Relaxed structures: amorphous Fe58P22Co20

A learned potential made each cell by melting and quenching, and DFT then relaxed it at 0 K.

A cell of the glass, with its volume free (20 Co, 58 Fe and 22 P atoms), relaxed in r2SCAN:
100
Lattice="10.5071 0 0 0 10.5071 0 0 0 10.5071" pbc="T T T"
Co 1.598 7.819 0.213
Fe 9.785 9.204 0.167
Fe 9.981 6.756 0.642
Fe 6.457 1.419 0.718
P 8.933 0.858 0.803
P 3.036 6.209 0.769
Fe 1.486 10.369 0.864
Fe 7.645 5.639 1.132
Fe 3.834 0.539 1.189
Co 0.324 2.069 1.433
Fe 2.061 3.99 1.407
Fe 10.004 4.464 1.357
Co 7.647 9.818 1.659
Fe 3.583 8.428 1.827
Fe 4.924 5.384 1.882
Fe 6.043 7.649 1.867
P 5.514 9.881 1.948
Fe 4.44 2.862 1.97
P 8.466 7.833 2.001
Co 6.688 3.584 2.071
Co 1.437 6.142 2.255
Fe 0.486 8.404 2.265
Co 9.91 10.451 2.503
Fe 8.634 2.198 2.584
Co 2.454 1.993 2.82
Co 6.145 1.195 3.055
P 8.542 4.376 3.073
Fe 9.751 6.296 3.195
Co 1.833 10.117 3.314
P 0.353 1.548 3.589
Fe 0.394 3.833 3.564
Fe 7.276 6.387 3.687
Fe 2.95 4.188 3.784
Fe 6.454 9.032 3.841
Fe 4.013 0.209 3.914
P 5.271 4.434 3.91
Fe 4.87 6.896 4.039
Fe 8.904 8.792 4.032
P 3.036 8.42 4.119
Co 8.16 0.587 4.224
P 1.425 5.763 4.447
Fe 7.16 3.084 4.491
Co 0.827 7.9 4.515
Co 4.649 2.383 4.678
Co 0.02 10.332 4.905
P 6.074 0.246 5.21
Fe 8.84 4.787 5.244
Fe 2.067 1.767 5.314
P 9.232 7 5.336
Fe 9.668 2.275 5.511
Co 6.392 5.172 5.732
Fe 4.77 8.87 5.697
Fe 2.81 6.925 5.826
Fe 7.1 7.784 5.837
Fe 1.282 4.06 5.885
Co 3.915 4.522 6.005
Fe 2.238 9.753 5.956
Co 7.096 1.732 6.406
P 4.913 6.625 6.382
Fe 8.447 10.334 6.432
Fe 4.267 0.921 6.566
Fe 10.179 8.627 6.606
P 5.582 3.263 6.769
Co 0.305 0.689 7.05
P 9.639 4.045 7.176
Fe 8.493 6.262 7.336
P 1.673 7.96 7.341
Fe 0.633 5.87 7.389
Fe 6.08 10.026 7.592
P 2.269 1.129 7.786
P 2.604 4.732 7.799
Co 7.463 3.94 7.89
Co 3.79 8.917 7.855
Fe 8.912 1.975 8.029
Fe 1.011 3.039 8.024
Fe 3.744 2.845 8.085
Fe 5.116 5.113 8.149
Fe 5.774 7.569 8.213
Fe 7.959 8.522 8.166
P 9.695 9.92 8.423
Fe 6.218 1.798 8.647
Fe 1.456 9.677 8.781
Fe 3.047 6.84 8.875
Fe 10.322 7.56 8.906
Fe 3.989 0.437 9.104
P 7.097 5.843 9.181
Fe 9.251 5.12 9.435
Fe 7.784 0.131 9.479
Fe 10.438 1.089 9.654
Fe 1.204 5.337 9.871
Fe 3.663 4.424 10.011
P 0.213 3.264 10.11
P 3.283 9.09 10.12
Fe 5.699 9.382 10.08
P 4.569 2.304 10.226
Fe 2.313 2.126 10.348
Fe 6.136 3.997 10.283
Fe 7.626 7.82 10.343
Co 8.39 2.819 10.397
Fe 5.21 6.555 10.352

A cell of the glass, with its volume free (20 Co, 58 Fe and 22 P atoms), relaxed in r2SCAN:
100
Lattice="10.5113 0 0 0 10.5113 0 0 0 10.5113" pbc="T T T"
Fe 8.43 8.522 0.18
Fe 0.345 1.433 0.489
Fe 8.896 4.387 0.471
Fe 5.138 5.855 0.691
P 1.626 5.979 0.944
Fe 5.801 0.091 1.149
Fe 8.307 0.33 1.147
P 7.15 2.455 1.073
Co 3.097 4.405 1.14
Fe 7.447 6.472 1.226
P 2.513 2.285 1.345
Fe 4.931 2.811 1.312
Fe 0.66 3.847 1.341
Fe 3.803 9.273 1.304
Fe 1.768 8.101 1.569
P 5.661 8.09 1.575
Fe 10.317 9.668 1.828
Fe 9.79 7.26 2.078
Fe 9.161 2.408 2.231
Co 6.862 4.327 2.285
P 9.272 4.935 2.572
Fe 4.003 1.012 2.673
P 4.613 4.719 2.69
Fe 7.494 8.881 2.66
Fe 1.089 1.482 2.973
Co 6.925 1.568 3.156
Co 1.684 5.629 3.154
Fe 5.668 6.666 3.222
P 2.449 9.78 3.164
Fe 3.378 7.429 3.28
P 8.833 0.202 3.408
Fe 2.666 3.284 3.604
Fe 7.969 6.448 3.738
Fe 5.044 9.319 3.693
Fe 0.18 3.575 3.772
Co 1.004 7.967 3.773
Co 5.161 3.042 4.156
Fe 8.124 3.947 4.236
Co 9.186 8.591 4.23
Fe 0.475 10.249 4.376
P 5.414 0.88 4.648
Fe 10.235 6.076 4.563
Fe 3.753 5.249 4.671
Co 9.141 1.773 4.876
Fe 3.095 0.883 4.974
Fe 6.164 5.26 5.133
Co 6.802 7.99 5.094
P 4.59 7.331 5.302
Co 7.37 10.441 5.328
Fe 2.846 8.984 5.372
Co 1.542 4.393 5.495
Fe 0.845 2.021 5.62
Fe 2.174 6.686 5.649
Fe 6.99 2.661 5.853
P 9.695 3.88 5.923
Fe 0.411 8.244 6.103
P 4.611 3.867 6.237
P 8.675 7.788 6.215
Co 8.192 5.66 6.272
Fe 5.262 9.568 6.311
P 1.342 10.463 6.393
Fe 9.496 10.21 6.714
Fe 5.052 1.523 6.822
Fe 2.838 2.675 6.986
Fe 0.062 5.806 6.965
Co 6.014 7.107 7.107
Fe 9.263 1.996 7.415
Co 6.272 4.615 7.504
Fe 3.757 7.754 7.548
Fe 3.218 10.471 7.543
Co 0.648 3.556 7.638
Fe 2.662 5.047 7.615
Fe 7.246 0.641 7.722
Co 7.457 8.822 7.874
P 1.55 7.09 8.122
P 7.126 2.822 8.211
Fe 1.063 9.266 8.236
Fe 9.56 7.634 8.267
Fe 1.017 1.219 8.364
Co 8.787 4.429 8.378
P 5.026 5.93 8.741
P 3.846 1.801 8.814
Fe 5.055 10.101 8.826
Fe 7.3 6.428 9.03
Fe 9.557 10.26 9.326
Co 4.329 3.945 9.392
Fe 0.546 5.366 9.479
P 10.316 3.149 9.624
Fe 3.06 8.727 9.604
Fe 2.136 3.192 9.665
Fe 5.891 1.703 9.754
Co 8.459 2.092 9.849
Fe 3.054 6.284 9.774
Fe 5.498 7.954 9.811
P 7.146 10.138 9.751
Fe 6.639 4.222 10.05
P 9.191 6.418 10.191
Fe 0.494 7.784 10.194
Co 3.127 0.688 10.482
P 1.261 9.952 10.453

A cell of the glass, with its volume free (20 Co, 58 Fe and 22 P atoms), relaxed in r2SCAN:
100
Lattice="10.4817 0 0 0 10.4817 0 0 0 10.4817" pbc="T T T"
Fe 5.405 8.858 0.064
P 8.998 2.135 0.339
P 8.996 5.832 0.287
Fe 2.318 0.31 0.353
Fe 7.084 7.26 0.514
Fe 4.624 6.259 0.556
Fe 10.023 10.437 0.659
Co 2.965 4.348 0.807
P 5.123 4.023 0.887
Fe 3.113 8.103 0.886
P 1.929 2.486 1.102
Fe 0.518 4.589 1.113
P 6.064 0.455 1.184
Co 0.661 7.153 1.265
Co 4.218 2.079 1.523
Fe 8.567 3.986 1.596
Fe 4.055 9.981 1.983
Fe 10.434 2.356 2.132
Fe 1.479 9.31 2.149
Fe 7.999 1.238 2.162
P 5.129 7.733 2.192
Fe 6.255 5.66 2.327
P 9.754 8.669 2.267
Fe 8.808 6.645 2.399
Fe 2.343 6.081 2.541
Fe 6.452 3.126 2.56
Fe 7.389 8.996 2.611
Fe 2.124 1.032 2.909
Fe 4.19 4.464 2.942
Co 9.984 0.203 3.163
Co 5.808 0.591 3.278
Co 1.951 3.561 3.374
Fe 10.445 4.938 3.526
P 7.999 4.887 3.588
Co 0.577 7.378 3.721
Fe 2.838 8.182 3.923
Fe 4.276 2.256 4.027
Fe 8.897 2.751 4.064
Fe 5.202 8.798 4.12
P 3.672 0.046 4.239
P 0.523 1.884 4.343
Fe 4.595 6.374 4.283
Co 7.064 6.815 4.399
Fe 9.234 8.65 4.541
Fe 8.104 0.4 4.624
P 6.531 2.104 4.601
Fe 1.248 10.061 4.791
Fe 6.086 4.387 4.883
P 3.517 4.053 5.134
Fe 2.033 5.724 5.185
P 7.085 8.928 5.202
P 10.043 6.499 5.461
Fe 2.483 1.708 5.643
Co 0.453 3.682 5.633
Co 8.525 4.9 5.737
Fe 5.652 0.262 5.856
P 3.498 7.311 6.141
Fe 1.336 7.977 6.229
Co 7.715 2.256 6.345
Fe 3.539 9.54 6.291
Fe 4.986 2.746 6.378
P 10.097 9.644 6.402
Co 8.25 7.442 6.473
Co 5.645 7.822 6.497
Fe 10.238 1.39 6.644
P 6.757 5.878 6.674
Fe 4.529 5.419 6.755
Co 2.546 3.854 7.13
Fe 7.931 10.115 7.126
P 9.32 3.451 7.284
Fe 0.051 5.336 7.308
Fe 1.5 10.16 7.599
Fe 3.779 1.039 7.658
P 1.66 1.994 7.847
Fe 2.11 6.248 7.827
Fe 10.087 7.863 7.915
Fe 6.886 3.939 8.023
Fe 6.399 1.289 8.069
Fe 5.499 9.489 8.187
Fe 8.694 1.697 8.616
Co 8.286 6.046 8.565
P 4.918 2.828 8.704
Fe 3.815 7.542 8.713
Co 9.769 10.046 8.747
Fe 5.951 6.624 8.787
Co 7.578 8.4 8.755
P 3.288 9.692 9.032
Fe 4.021 4.905 9.058
Fe 1.377 4.156 9.216
Co 9.261 3.966 9.488
Co 0.209 6.229 9.519
Co 2.983 2.487 9.621
Fe 1.298 8.601 9.71
Fe 0.476 1.792 9.753
Fe 4.746 0.734 9.903
Fe 7.562 10.343 10.005
Fe 6.881 4.876 10.348
P 2.288 6.247 10.321
Fe 6.728 2.433 10.421
Fe 9.3 8.171 10.454

A cell of the glass, with its volume free (20 Co, 58 Fe and 22 P atoms), relaxed in r2SCAN:
100
Lattice="10.4926 0 0 0 10.4926 0 0 0 10.4926" pbc="T T T"
Fe 1.389 2.728 0.232
Fe 7.53 5.373 0.295
Fe 7.153 9.682 0.398
Fe 1.805 0.244 0.984
Fe 4.624 0.179 1.029
P 1.399 5.654 0.989
Fe 3.569 6.618 0.956
Fe 9.829 0.871 1.074
P 5.055 8.411 1.136
P 9.908 8.912 1.155
Co 7.997 7.614 1.464
Co 2.874 4.111 1.556
Fe 1.526 8.053 1.641
Co 9.855 6.247 1.663
P 3.49 1.95 1.841
Fe 5.883 3.642 1.789
Fe 7.128 1.012 1.992
Fe 5.951 6.442 1.958
P 8.303 2.943 2.065
Fe 10.45 3.954 2.186
Fe 1.435 1.973 2.613
Fe 7.947 5.053 2.772
Fe 8.551 9.66 2.808
P 4.044 5.362 2.854
Fe 6.063 9.198 2.946
Fe 3.279 9.964 2.949
Co 0.698 10.082 3.073
Fe 1.712 5.953 3.239
Fe 5.129 1.124 3.32
Co 10.155 7.953 3.436
Fe 9.4 1.424 3.54
Co 3.996 7.475 3.464
Co 4.051 3.258 3.599
Fe 7.568 7.173 3.731
P 1.956 8.205 3.899
Fe 6.813 2.868 4.069
P 7.203 0.426 4.244
Fe 5.825 5.168 4.231
Fe 9.973 5.748 4.224
Fe 1.197 3.557 4.327
Co 9.166 3.573 4.363
P 1.127 1.116 4.647
P 5.654 7.547 4.94
Co 4.701 9.585 4.9
Fe 3.476 1.407 5.042
Co 3.432 5.276 5.092
Fe 9.749 10.029 5.137
P 8.942 7.63 5.403
Co 7.228 9.074 5.403
Fe 2.142 9.798 5.41
Fe 7.797 5.412 5.526
P 1.287 5.448 5.576
P 4.684 3.443 5.718
Co 8.084 1.726 5.797
Co 5.747 1.1 5.859
Fe 0.715 7.824 5.886
Fe 3.369 7.685 5.955
Fe 10.467 2.053 6.242
Fe 2.443 3.575 6.509
P 9.104 3.865 6.525
Fe 5.238 5.944 6.528
Fe 6.648 3.436 6.832
P 3.976 10.266 6.918
Fe 2.054 1.221 6.998
Fe 9.862 6.071 7.046
Fe 5.446 8.488 7.146
P 9.132 0.415 7.197
Co 9.033 8.647 7.31
Fe 7.344 6.898 7.525
Fe 0.622 9.926 7.462
Fe 2.026 6.074 7.607
Fe 4.567 1.855 7.782
Fe 0.483 3.798 8.003
Fe 4.285 4.297 7.988
Fe 2.586 8.713 8.002
Fe 6.846 0.825 8.142
Fe 8.677 2.372 8.174
P 0.379 7.744 8.233
Fe 8.395 4.782 8.532
P 2.486 2.739 8.648
P 7.235 8.952 8.596
P 6.162 5.408 8.659
Fe 4.094 6.883 8.733
Fe 0.376 1.348 9.035
Fe 5.021 9.774 9.133
Fe 2.758 0.475 9.228
Co 6.349 3.299 9.249
Co 8.975 10.296 9.286
Fe 2.582 4.841 9.645
Fe 9.038 7.558 9.698
Fe 10.343 5.402 9.791
Co 1.658 7.134 9.849
Fe 6.225 7.385 9.928
Co 0.701 9.403 9.909
P 9.698 3.229 10.041
P 5.887 1.308 10.133
Fe 4.096 2.698 10.257
Co 7.982 1.915 10.456
Co 4.955 5.014 10.489
Fe 3.184 8.86 10.489
